Relaxed structures: R3c LiNbO3(11-20) on I4/mmm Sr4As2O(101)

2 cells of LiNbO3(11-20) on 2 of Sr4As2O(101), with [1-100] along [1-1-1]; the film is strained by +2.2% and −1.3% in the plane and +0.1% along its normal. The learned potential PET-MAD placed the film on the substrate, for up to three pairs of terminations. DFT then relaxed up to 6 Å on each side of the interface, with the rest of the substrate held and the rest of the film rigid, and the same atoms of each slab alone.

The interface (20 As, 32 Li, 32 Nb, 106 O and 40 Sr atoms), relaxed in r2SCAN+rVV10:
230
Lattice="2.4194 8.5025 0 -9.6777 0 0 0 0 57.6" pbc="T T F"
Sr -7.264 6.694 6.855
Sr -2.425 6.694 6.855
O -4.843 7.312 7.038
O -0.004 7.312 7.038
Sr -7.264 0.951 8.118
Sr -2.425 0.951 8.118
As -7.258 4.037 8.743
As -2.42 4.037 8.743
Sr -4.84 6.006 9.113
Sr -0.001 6.006 9.113
As -7.262 8.32 9.832
As -2.423 8.32 9.832
Sr -4.838 2.827 10.786
Sr 0 2.827 10.786
Sr -7.259 5.56 11.537
O -4.839 5.594 11.542
Sr -2.42 5.56 11.537
O 0 5.594 11.542
Sr -4.839 8.215 12.324
Sr 0 8.215 12.324
As -7.258 2.696 13.209
As -2.419 2.696 13.209
Sr -4.839 4.819 13.839
Sr 0 4.819 13.839
As -7.258 6.942 14.47
As -2.419 6.942 14.47
Sr -4.839 1.423 15.355
Sr 0 1.423 15.355
Sr -7.258 4.131 16.159
O -4.839 4.131 16.159
Sr -2.419 4.131 16.159
O 0 4.131 16.159
Sr -4.839 6.838 16.962
Sr 0 6.838 16.962
As -7.258 1.319 17.848
As -2.419 1.319 17.848
Sr -4.839 3.442 18.478
Sr 0 3.442 18.478
As -7.258 5.566 19.108
As -2.419 5.566 19.108
Sr -4.839 0.046 19.994
Sr 0 0.046 19.994
Sr -7.258 2.754 20.798
O -4.839 2.754 20.798
Sr -2.419 2.754 20.798
O 0 2.754 20.798
Sr -4.839 5.462 21.601
Sr 0 5.462 21.601
As -4.839 8.445 22.487
As 0 8.445 22.487
Sr -4.839 2.065 23.117
Sr 0 2.065 23.117
As -7.279 4.2 23.706
As -2.434 4.186 23.72
Sr -7.314 7.229 24.557
Sr -2.469 7.176 24.572
Sr -7.23 1.335 25.497
Sr -2.428 1.38 25.483
O 0.01 1.527 25.524
O -4.833 1.612 25.585
Sr -0.032 4.03 26.004
Sr -5 4.085 26.047
As -0.157 7.126 26.675
As -4.974 7.054 26.921
Sr 0.228 0.813 27.974
Sr -4.758 0.968 28.12
As -7.191 2.883 28.38
Sr -7.711 5.88 28.426
As -2.151 2.769 28.451
Sr -2.473 5.947 28.551
O -0.28 5.463 29.573
O -2.849 7.96 30.158
O -7.201 8.267 30.189
O -3.519 4.842 30.449
O -4.405 1.906 30.657
Nb -2.936 3.198 30.833
O -7.644 5.617 30.813
Li -6.422 3.946 30.948
Li -0.24 1.808 31.262
Nb 0.106 5.194 31.294
Li -0.713 8.468 31.271
Nb -5.832 0.78 31.401
Li -3.751 6.422 31.41
Nb -6.628 7.151 31.513
O -1.105 3.728 31.633
O -4.933 8.089 31.884
O -1.958 1.233 32.098
O -6.679 2.37 32.141
O -5.493 5.524 32.109
O -0.538 6.717 32.141
O -4.707 0.273 32.855
O -3.744 3.494 32.882
O 1.207 4.437 32.926
O 2.139 7.567 33.027
O -9.123 1.635 33.132
O -3.021 6.044 33.155
Li -1.958 4.007 33.648
Nb -1.215 0.877 33.758
Li -4.791 2.09 33.832
Nb -7.831 2.922 33.784
Nb -4.748 4.955 33.75
Li 1.114 6.21 33.939
Nb -1.738 7.144 33.907
Li -5.539 8.339 33.929
O -6.086 3.779 34.434
O -0.041 8.111 34.484
O -6.824 1.209 34.726
O -0.775 5.512 34.687
O -1.685 2.365 34.771
O -5.285 6.522 34.796
O -9.54 0.187 35.398
O -8.652 3.353 35.447
O -3.47 4.45 35.408
O -2.577 7.601 35.483
O -4.241 1.675 35.703
O -7.87 5.926 35.703
Nb -6.005 0.813 36.352
Li -0.097 1.983 36.374
Nb -2.98 2.938 36.382
Li -6.754 4.115 36.357
Nb 0.044 5.064 36.352
Li -3.727 6.234 36.374
Nb -6.609 7.189 36.382
Li -0.705 8.366 36.357
O -1.22 3.805 37.029
O -4.849 8.056 37.029
O -1.979 1.219 37.279
O -5.608 5.471 37.279
O -6.497 2.31 37.351
O -0.448 6.561 37.351
O -4.683 0.184 37.94
O -8.312 4.435 37.94
O -3.794 3.343 38.012
O -7.423 7.595 38.012
O -9.08 1.675 38.261
O -3.031 5.926 38.261
Nb -1.166 0.813 38.909
Li -4.936 1.983 38.932
Nb -7.819 2.938 38.939
Li -1.915 4.115 38.915
Nb -4.795 5.064 38.909
Li 1.112 6.234 38.932
Nb -1.77 7.189 38.939
Li -5.544 8.366 38.915
O -6.059 3.805 39.587
O -0.01 8.056 39.587
O -6.818 1.219 39.837
O -0.769 5.471 39.837
O -1.658 2.31 39.908
O -5.287 6.561 39.908
O -9.522 0.184 40.497
O -3.473 4.435 40.497
O -8.633 3.343 40.569
O -2.584 7.595 40.569
O -4.241 1.675 40.818
O -7.87 5.926 40.818
Nb -6.005 0.813 41.467
Li -0.097 1.983 41.489
Nb -2.98 2.938 41.497
Li -6.754 4.115 41.472
Nb 0.044 5.064 41.467
Li -3.727 6.234 41.489
Nb -6.609 7.189 41.497
Li -0.705 8.366 41.472
O -1.22 3.805 42.145
O -4.849 8.056 42.145
O -1.979 1.219 42.395
O -5.608 5.471 42.395
O -6.497 2.31 42.466
O -0.448 6.561 42.466
O -4.683 0.184 43.055
O -3.794 3.343 43.127
O -8.312 4.435 43.055
O -7.423 7.595 43.127
O -9.08 1.675 43.376
O -3.031 5.926 43.376
Nb -1.166 0.813 44.024
Li -4.936 1.983 44.047
Li -1.915 4.115 44.03
Nb -4.795 5.064 44.024
Li 1.112 6.234 44.047
Li -5.544 8.366 44.03
Nb -7.819 2.938 44.055
Nb -1.77 7.189 44.055
O -6.059 3.805 44.702
O -0.01 8.056 44.702
O -6.82 1.228 44.959
O -1.644 2.322 45.022
O -0.772 5.479 44.959
O -5.273 6.573 45.022
O -9.502 0.216 45.618
O -3.454 4.468 45.618
O -8.62 3.34 45.685
O -2.571 7.591 45.685
O -4.25 1.708 45.944
O -7.879 5.959 45.944
Li -0.198 2.041 46.452
Li -3.827 6.292 46.452
Nb -6.025 0.826 46.596
Nb -2.983 2.953 46.6
Nb 0.023 5.077 46.596
Nb -6.612 7.204 46.6
Li -6.802 4.053 46.651
Li -0.753 8.305 46.651
O -1.186 3.762 47.28
O -4.815 8.013 47.28
O -1.897 1.228 47.494
O -5.526 5.479 47.494
O -6.532 2.228 47.662
O -0.484 6.479 47.662
O -4.638 0.234 48.122
O -8.267 4.485 48.122
O -3.72 3.371 48.249
O -7.349 7.622 48.249
Li -4.949 2.092 49.014
Li 1.1 6.343 49.014
Li -2.002 3.969 49.121
Li -5.631 8.22 49.121
Nb -1.216 0.892 49.184
O -8.933 1.52 49.248
Nb -4.845 5.143 49.184
O -2.884 5.772 49.248
Nb -7.878 3.22 49.436
Nb -1.829 7.471 49.436
O -5.953 3.653 49.85
O 0.095 7.904 49.85
O -1.835 2.282 50.053
O -5.464 6.533 50.053
O 0.984 4.012 50.732
O -2.645 8.264 50.732

The strained slab of R3c LiNbO3(11-20) alone (32 Li, 32 Nb and 96 O atoms), relaxed in r2SCAN+rVV10:
160
Lattice="2.4194 8.5025 0 -9.6777 0 0 0 0 34.56" pbc="T T F"
O -0.965 6.081 6.729
Li -2.891 6.303 6.715
O -3.441 8.206 6.96
O -3.513 4.507 7.292
O -9.521 0.133 7.445
O -7.87 5.797 7.655
O -4.132 1.691 7.751
Nb -0.061 5.376 8.056
O -1.006 3.652 8.225
Nb -3.03 3.12 8.271
Li -3.096 0.066 8.381
Nb -5.96 0.673 8.44
Li -0.145 1.83 8.375
Li -6.839 4.224 8.375
Nb -6.691 7.262 8.471
O -6.768 2.366 8.918
O -4.994 8.098 9.139
O -1.913 1.304 9.23
O -5.638 5.492 9.151
O -0.493 6.67 9.336
O 1.238 4.412 9.846
O -4.716 0.191 9.874
O -3.72 3.462 9.983
O 2.085 7.582 10.032
O -9.112 1.644 10.259
O -3.016 5.941 10.29
Nb -7.851 2.976 10.809
Nb -4.819 5.139 10.758
Nb -1.209 0.867 10.883
Li 1.035 6.157 10.858
Nb -1.769 7.167 10.946
Li -4.874 2.104 10.962
Li -2.068 4.17 11.038
Li -5.585 8.436 10.96
O -6.055 3.798 11.387
O -0.074 8.134 11.582
O -6.78 1.253 11.765
O -0.789 5.505 11.78
O -5.328 6.583 11.841
O -1.683 2.386 11.871
O -9.548 0.213 12.471
O -8.643 3.393 12.471
O -3.515 4.451 12.472
O -2.608 7.618 12.541
O -4.26 1.696 12.773
O -7.889 5.947 12.773
Nb -6.024 0.834 13.421
Li -0.117 2.004 13.444
Li -6.773 4.136 13.427
Nb 0.024 5.085 13.421
Li -3.746 6.255 13.444
Li -0.725 8.388 13.427
Nb -2.999 2.959 13.451
Nb -6.629 7.21 13.451
O -1.24 3.826 14.099
O -4.869 8.077 14.099
O -1.999 1.24 14.349
O -5.628 5.492 14.349
O -6.516 2.331 14.42
O -0.467 6.583 14.42
O -4.702 0.205 15.009
O -8.331 4.457 15.009
O -3.813 3.365 15.081
O -7.442 7.616 15.081
O -9.099 1.696 15.33
O -3.051 5.947 15.33
Nb -1.185 0.834 15.979
Li -4.956 2.004 16.001
Nb -7.838 2.959 16.009
Li -1.934 4.136 15.984
Nb -4.814 5.085 15.979
Li 1.093 6.255 16.001
Nb -1.79 7.21 16.009
Li -5.563 8.388 15.984
O -6.078 3.826 16.657
O -0.03 8.077 16.657
O -6.837 1.24 16.907
O -0.789 5.492 16.907
O -1.677 2.331 16.978
O -5.306 6.583 16.978
O -9.541 0.205 17.567
O -8.652 3.365 17.639
O -3.493 4.457 17.567
O -2.603 7.616 17.639
O -4.26 1.696 17.888
O -7.889 5.947 17.888
Nb -6.024 0.834 18.536
Li -6.773 4.136 18.542
Nb 0.024 5.085 18.536
Li -0.725 8.388 18.542
Li -0.117 2.004 18.559
Nb -2.999 2.959 18.567
Li -3.746 6.255 18.559
Nb -6.629 7.21 18.567
O -1.24 3.826 19.214
O -4.869 8.077 19.214
O -1.999 1.24 19.464
O -6.516 2.331 19.535
O -5.628 5.492 19.464
O -0.467 6.583 19.535
O -4.702 0.205 20.124
O -8.331 4.457 20.124
O -3.813 3.365 20.196
O -7.442 7.616 20.196
O -9.099 1.696 20.446
O -3.051 5.947 20.446
Nb -1.185 0.834 21.094
Li -4.956 2.004 21.116
Nb -7.838 2.959 21.124
Li -1.934 4.136 21.099
Nb -4.814 5.085 21.094
Li 1.093 6.255 21.116
Nb -1.79 7.21 21.124
Li -5.563 8.388 21.099
O -6.078 3.826 21.772
O -0.03 8.077 21.772
O -6.84 1.249 22.029
O -0.791 5.5 22.029
O -1.663 2.343 22.091
O -5.292 6.594 22.091
O -9.522 0.237 22.688
O -3.473 4.489 22.688
O -8.639 3.361 22.755
O -2.591 7.613 22.755
O -4.269 1.729 23.013
O -7.899 5.98 23.013
Li -0.218 2.062 23.522
Li -3.847 6.313 23.522
Nb -6.045 0.847 23.665
Nb -3.002 2.974 23.67
Li -6.821 4.074 23.721
Nb 0.004 5.099 23.665
Nb -6.631 7.225 23.67
Li -0.773 8.326 23.721
O -1.205 3.783 24.35
O -4.835 8.034 24.35
O -1.916 1.25 24.564
O -5.545 5.501 24.564
O -6.552 2.249 24.732
O -0.503 6.5 24.732
O -4.657 0.255 25.192
O -8.286 4.506 25.192
O -3.739 3.392 25.319
O -7.369 7.643 25.319
Li -4.968 2.113 26.083
Li 1.081 6.364 26.083
Li -2.022 3.99 26.191
Li -5.651 8.242 26.191
Nb -1.235 0.913 26.253
O -8.952 1.542 26.317
Nb -4.864 5.164 26.253
O -2.904 5.793 26.317
Nb -7.897 3.241 26.506
Nb -1.849 7.493 26.506
O -5.973 3.674 26.919
O 0.076 7.925 26.919
O -1.855 2.303 27.123
O -5.484 6.554 27.123
O 0.965 4.034 27.801
O -2.664 8.285 27.801

The interface (20 As, 32 Li, 32 Nb, 106 O and 40 Sr atoms), relaxed in r2SCAN+rVV10:
230
Lattice="2.4194 8.5025 0 -9.6777 0 0 0 0 57.6" pbc="T T F"
Sr -7.275 1.093 6.818
Sr -2.436 1.093 6.818
As -7.257 3.874 7.522
As -2.419 3.874 7.522
Sr -4.838 5.827 7.528
Sr 0.001 5.827 7.528
As -7.27 8.254 8.301
As -2.431 8.254 8.301
Sr -4.842 2.753 9.459
Sr -0.003 2.753 9.459
O -4.84 5.588 10.023
O -0.002 5.588 10.023
Sr -7.259 5.53 10.081
Sr -2.421 5.53 10.081
Sr -4.842 8.13 10.843
Sr -0.003 8.13 10.843
As -7.258 2.696 11.771
As -2.419 2.696 11.771
Sr -4.839 4.819 12.401
Sr 0 4.819 12.401
As -7.258 6.942 13.031
As -2.419 6.942 13.031
Sr -4.839 1.423 13.917
Sr 0 1.423 13.917
Sr -7.258 4.131 14.721
O -4.839 4.131 14.721
Sr -2.419 4.131 14.721
O 0 4.131 14.721
Sr -4.839 6.838 15.524
Sr 0 6.838 15.524
As -7.258 1.319 16.41
As -2.419 1.319 16.41
Sr -4.839 3.442 17.04
Sr 0 3.442 17.04
As -7.258 5.566 17.67
As -2.419 5.566 17.67
Sr -4.839 0.046 18.556
Sr 0 0.046 18.556
Sr -7.258 2.754 19.359
O -4.839 2.754 19.359
Sr -2.419 2.754 19.359
O 0 2.754 19.359
Sr -4.839 5.462 20.163
Sr 0 5.462 20.163
As -4.839 8.445 21.049
As 0 8.445 21.049
Sr -4.839 2.065 21.679
Sr 0 2.065 21.679
As -7.258 4.189 22.309
As -2.419 4.189 22.309
Sr -7.258 7.172 23.194
Sr -2.419 7.172 23.194
O -0.003 1.068 23.907
O -4.845 1.244 23.99
Sr -2.419 1.347 23.969
Sr -7.264 1.362 23.956
Sr -4.827 4.153 24.746
Sr -0.002 4.223 24.934
As -4.754 7.124 25.775
As -0.115 7.158 25.903
Sr 0.026 0.656 26.271
Sr -4.853 0.855 26.361
As -2.443 2.951 26.604
As -7.294 2.911 26.666
Sr -2.539 5.778 27.901
Sr -6.835 5.8 27.951
Sr -2.141 0.557 28.607
O -7.217 8.122 28.595
Sr -7.435 0.5 28.691
O -4.627 5.857 29.43
O -2.648 8.375 29.355
O -1.456 2.511 30.177
O -1.42 6.103 30.227
O -7.514 2.046 30.576
O -6.852 4.985 30.612
O -2.869 0.398 30.914
Nb -1.952 7.679 30.956
Li -1.138 4.529 31.22
Nb -4.969 5.609 31.194
Li 1.789 6.631 31.295
Li -4.06 2.191 31.424
Nb -7.848 3.546 31.528
Li -7.032 0.436 31.619
Nb -1.273 1.571 31.693
O -3.784 7.069 31.733
O -4.215 4.095 31.933
O 2.013 8.403 32.028
O 0.672 5.257 32.085
O -5.304 1.035 32.244
O 0.144 2.744 32.264
O -6.126 6.35 32.779
O -1.169 7.247 32.925
O -2.628 2.041 32.971
O -6.89 3.294 33.045
O -1.798 4.723 33.108
O -7.803 0.654 33.302
Nb -0.117 5.773 33.742
Li -2.962 6.807 33.694
Nb -6.707 7.855 33.822
Li -2.766 0.221 33.873
Nb -6.04 1.461 33.893
Nb -3.1 3.706 33.968
Li -5.999 4.707 33.959
Li -8.947 2.438 34.059
O 1.246 6.982 34.379
O -4.779 2.725 34.557
O -4.075 5.318 34.679
O -0.441 1.034 34.753
O 0.454 4.277 34.845
O -3.141 8.445 34.856
O -1.351 6.348 35.446
O -5.862 7.395 35.444
O -7.388 2.099 35.451
O -2.237 3.221 35.517
O -3.013 0.614 35.754
O -6.642 4.865 35.754
Li -7.156 0.306 36.425
Nb -1.249 1.476 36.403
Li -4.129 2.425 36.408
Nb -7.903 3.603 36.433
Li -1.108 4.557 36.425
Nb -4.878 5.727 36.403
Li -7.758 6.676 36.408
Nb -1.854 7.854 36.433
O 0.015 2.736 37.081
O -3.614 6.987 37.081
O -5.274 1.069 37.331
O 0.774 5.321 37.331
O -4.386 4.23 37.402
O 1.662 8.481 37.402
O -2.571 2.105 37.991
O -6.2 6.356 37.991
O -7.089 3.197 38.063
O -1.04 7.448 38.063
O -7.852 0.614 38.312
O -1.803 4.865 38.312
Li -2.317 0.306 38.983
Nb -6.088 1.476 38.96
Li -8.968 2.425 38.966
Nb -3.064 3.603 38.991
Li -5.947 4.557 38.983
Nb -0.039 5.727 38.96
Li -2.919 6.676 38.966
Nb -6.693 7.854 38.991
O -4.824 2.736 39.638
O 1.225 6.987 39.638
O -0.436 1.069 39.888
O -4.065 5.321 39.888
O 0.453 4.23 39.959
O -3.176 8.481 39.959
O -7.41 2.105 40.548
O -1.361 6.356 40.548
O -2.25 3.197 40.62
O -5.879 7.448 40.62
O -3.013 0.614 40.87
O -6.642 4.865 40.87
Li -7.156 0.306 41.54
Nb -1.249 1.476 41.518
Li -4.129 2.425 41.523
Nb -7.903 3.603 41.548
Li -1.108 4.557 41.54
Nb -4.878 5.727 41.518
Li -7.758 6.676 41.523
Nb -1.854 7.854 41.548
O 0.015 2.736 42.196
O -3.614 6.987 42.196
O -5.274 1.069 42.446
O 0.774 5.321 42.446
O -4.386 4.23 42.517
O 1.662 8.481 42.517
O -2.571 2.105 43.106
O -6.2 6.356 43.106
O -7.089 3.197 43.178
O -1.04 7.448 43.178
O -7.852 0.614 43.427
O -1.803 4.865 43.427
Li -2.317 0.306 44.098
Nb -6.088 1.476 44.076
Li -8.968 2.425 44.081
Nb -3.064 3.603 44.106
Li -5.947 4.557 44.098
Nb -0.039 5.727 44.076
Li -2.919 6.676 44.081
Nb -6.693 7.854 44.106
O -4.824 2.736 44.753
O 1.225 6.987 44.753
O -0.433 1.061 45.01
O -4.062 5.312 45.01
O 0.439 4.218 45.073
O -3.191 8.469 45.073
O -7.429 2.073 45.669
O -2.263 3.2 45.736
O -1.38 6.324 45.669
O -5.892 7.451 45.736
O -3.004 0.581 45.995
O -6.633 4.832 45.995
Li -7.056 0.248 46.503
Li -1.007 4.5 46.503
Nb -1.228 1.463 46.647
Nb -4.857 5.714 46.647
Li -4.081 2.487 46.703
Nb -7.9 3.587 46.651
Li -7.71 6.738 46.703
Nb -1.851 7.839 46.651
O -0.019 2.778 47.332
O -3.648 7.03 47.332
O -5.357 1.06 47.545
O 0.692 5.312 47.545
O -0.722 0.061 47.714
O -4.351 4.313 47.714
O -2.616 2.055 48.174
O -6.245 6.306 48.174
O -7.163 3.169 48.3
O -1.114 7.42 48.3
Li -2.305 0.197 49.065
Li -5.934 4.448 49.065
Nb -6.038 1.397 49.235
Li -8.88 2.571 49.172
Nb 0.01 5.648 49.235
Li -2.832 6.822 49.172
O -7.999 0.768 49.299
O -1.95 5.019 49.299
Nb -3.005 3.32 49.487
Nb -6.634 7.571 49.487
O -4.929 2.887 49.901
O 1.119 7.139 49.901
O -5.418 0.007 50.105
O 0.63 4.258 50.105
O -2.19 2.528 50.783
O -5.819 6.779 50.783

The interface (20 As, 32 Li, 32 Nb, 106 O and 40 Sr atoms), relaxed in r2SCAN+rVV10:
230
Lattice="2.4194 8.5025 0 -9.6777 0 0 0 0 57.6" pbc="T T F"
Sr -7.264 6.694 7.174
Sr -2.425 6.694 7.174
O -4.843 7.312 7.357
O -0.004 7.312 7.357
Sr -7.264 0.951 8.438
Sr -2.425 0.951 8.438
As -7.258 4.037 9.062
As -2.42 4.037 9.062
Sr -4.84 6.006 9.432
Sr -0.001 6.006 9.432
As -7.262 8.32 10.151
As -2.423 8.32 10.151
Sr -4.838 2.827 11.105
Sr 0 2.827 11.105
Sr -7.259 5.56 11.856
O -4.839 5.594 11.862
Sr -2.42 5.56 11.856
O 0 5.594 11.862
Sr -4.839 8.215 12.643
Sr 0 8.215 12.643
As -7.258 2.696 13.528
As -2.419 2.696 13.528
Sr -4.839 4.819 14.159
Sr 0 4.819 14.159
As -7.258 6.942 14.789
As -2.419 6.942 14.789
Sr -4.839 1.423 15.674
Sr 0 1.423 15.674
Sr -7.258 4.131 16.478
O -4.839 4.131 16.478
Sr -2.419 4.131 16.478
O 0 4.131 16.478
Sr -4.839 6.838 17.282
Sr 0 6.838 17.282
As -7.258 1.319 18.167
As -2.419 1.319 18.167
Sr -4.839 3.442 18.797
Sr 0 3.442 18.797
As -7.258 5.566 19.427
As -2.419 5.566 19.427
Sr -4.839 0.046 20.313
Sr 0 0.046 20.313
Sr -7.258 2.754 21.117
O -4.839 2.754 21.117
Sr -2.419 2.754 21.117
O 0 2.754 21.117
Sr -4.839 5.462 21.92
Sr 0 5.462 21.92
As -4.839 8.445 22.806
As 0 8.445 22.806
Sr -4.839 2.065 23.436
Sr 0 2.065 23.436
As -2.457 4.238 23.961
As -7.27 4.167 24.095
Sr -7.26 7.172 24.902
Sr -2.495 7.262 24.921
Sr -2.408 1.357 25.716
O -4.84 1.564 25.894
O 0.012 1.605 25.851
Sr -7.256 1.366 25.961
Sr -0.285 4.112 26.223
Sr -4.686 4.094 26.342
As -0.074 7.15 27.022
As -5.077 7.012 27.269
Sr -0.103 0.772 28.302
Sr -4.463 0.974 28.409
As -2.252 3.034 28.508
Sr -7.698 5.547 28.689
Sr -2.46 6.075 28.983
As -7.184 2.458 29.261
O -0.221 5.455 29.88
O -2.822 8.197 30.46
O -0.148 0.225 30.648
O -3.574 5.036 30.843
O -4.331 2.067 30.937
O -7.627 5.934 31.019
Nb -6.146 1.226 31.212
Nb -3.068 3.429 31.443
Li -0.324 2.007 31.573
Nb 0.092 5.382 31.647
Li -3.454 0.279 31.679
Li -6.623 4.359 31.763
Li -3.741 6.778 31.774
Nb -6.714 7.482 31.774
O -1.159 3.948 31.986
O -5.005 8.38 32.006
O -0.576 6.912 32.42
O -2.036 1.483 32.475
O -5.551 5.82 32.529
O -6.546 2.553 32.603
O -8.363 4.601 33.086
O -4.777 0.421 33.162
O -3.796 3.655 33.194
O 2.134 7.815 33.363
O 0.524 1.879 33.459
O -3.035 6.188 33.525
Li -4.979 2.224 33.976
Nb -1.268 1.115 34.112
Nb -7.839 3.1 34.141
Li -1.988 4.378 34.124
Li -8.011 0.118 34.198
Nb -4.808 5.305 34.161
Nb -1.839 7.503 34.181
Li 1.026 6.508 34.295
O -6.111 4.078 34.79
O -0.072 8.326 34.815
O -0.757 5.732 35.031
O -6.892 1.463 35.068
O -1.72 2.615 35.118
O -5.313 6.833 35.142
O 0.098 0.449 35.742
O -3.507 4.713 35.738
O 1.012 3.605 35.753
O -2.642 7.87 35.823
O -4.283 1.937 36.045
O -7.912 6.189 36.045
Li -3.167 0.127 36.7
Nb -6.047 1.075 36.694
Li -0.14 2.246 36.716
Nb -3.022 3.2 36.724
Li -6.796 4.378 36.7
Nb 0.002 5.327 36.694
Li -3.769 6.497 36.716
Nb -6.652 7.452 36.724
O -1.262 4.067 37.372
O -4.891 8.319 37.372
O -2.021 1.482 37.622
O -5.651 5.733 37.622
O -6.539 2.573 37.693
O -0.49 6.824 37.693
O -4.725 0.447 38.282
O 1.323 4.698 38.282
O -3.836 3.606 38.354
O 2.213 7.857 38.354
O -9.122 1.937 38.603
O -3.073 6.189 38.603
Li -8.006 0.127 39.257
Nb -1.208 1.075 39.252
Li -4.978 2.246 39.274
Nb -7.861 3.2 39.282
Li -1.957 4.378 39.257
Nb -4.837 5.327 39.252
Li 1.07 6.497 39.274
Nb -1.813 7.452 39.282
O -6.101 4.067 39.929
O -0.053 8.319 39.929
O -6.86 1.482 40.179
O -0.812 5.733 40.179
O -1.7 2.573 40.251
O -5.329 6.824 40.251
O 0.114 0.447 40.84
O -3.515 4.698 40.84
O 1.003 3.606 40.911
O -2.626 7.857 40.911
O -4.283 1.937 41.161
O -7.912 6.189 41.161
Li -3.167 0.127 41.815
Nb -6.047 1.075 41.809
Li -0.14 2.246 41.832
Nb -3.022 3.2 41.839
Li -6.796 4.378 41.815
Nb 0.002 5.327 41.809
Li -3.769 6.497 41.832
Nb -6.652 7.452 41.839
O -1.262 4.067 42.487
O -4.891 8.319 42.487
O -2.021 1.482 42.737
O -5.651 5.733 42.737
O -6.539 2.573 42.808
O -0.49 6.824 42.808
O -4.725 0.447 43.397
O 1.323 4.698 43.397
O -3.836 3.606 43.469
O 2.213 7.857 43.469
O -9.122 1.937 43.718
O -3.073 6.189 43.718
Li -8.006 0.127 44.372
Nb -1.208 1.075 44.367
Li -4.978 2.246 44.389
Nb -7.861 3.2 44.397
Li -1.957 4.378 44.372
Nb -4.837 5.327 44.367
Li 1.07 6.497 44.389
Nb -1.813 7.452 44.397
O -6.101 4.067 45.044
O -0.053 8.319 45.044
O -6.848 1.498 45.307
O -0.799 5.749 45.307
O -1.709 2.57 45.36
O -5.338 6.822 45.36
O 0.08 0.513 45.996
O 0.929 3.613 46.009
O -3.549 4.764 45.996
O -2.701 7.864 46.009
O -4.277 1.984 46.277
O 1.772 6.235 46.277
Li -0.304 2.273 46.81
Li -3.934 6.524 46.81
Li -3.151 0.265 46.858
Nb -5.986 0.962 46.931
Li -6.78 4.516 46.858
Nb 0.062 5.213 46.931
Nb -3.13 3.288 47.051
Nb -6.759 7.539 47.051
O -1.345 4.164 47.636
O -4.974 8.416 47.636
O -6.57 2.714 47.74
O -0.521 6.965 47.74
O -2.012 1.626 47.821
O -5.641 5.877 47.821
O -4.805 0.431 48.447
O 1.243 4.683 48.447
O -3.962 3.631 48.665
O 2.086 7.883 48.665
O -9.075 1.899 49.318
O -3.026 6.151 49.318
Nb -7.455 3.019 49.355
Nb -1.406 7.271 49.355
Nb -1.321 1.316 49.507
Nb -4.95 5.567 49.507
Li -7.748 0.24 49.675
Li -4.672 1.918 49.658
Li -1.7 4.492 49.675
Li 1.376 6.17 49.658
O -2.724 0.17 50.205
O -6.353 4.421 50.205
O -6.575 1.74 50.274
O -0.527 5.992 50.274
O -1.765 2.756 50.414
O -5.394 7.007 50.414
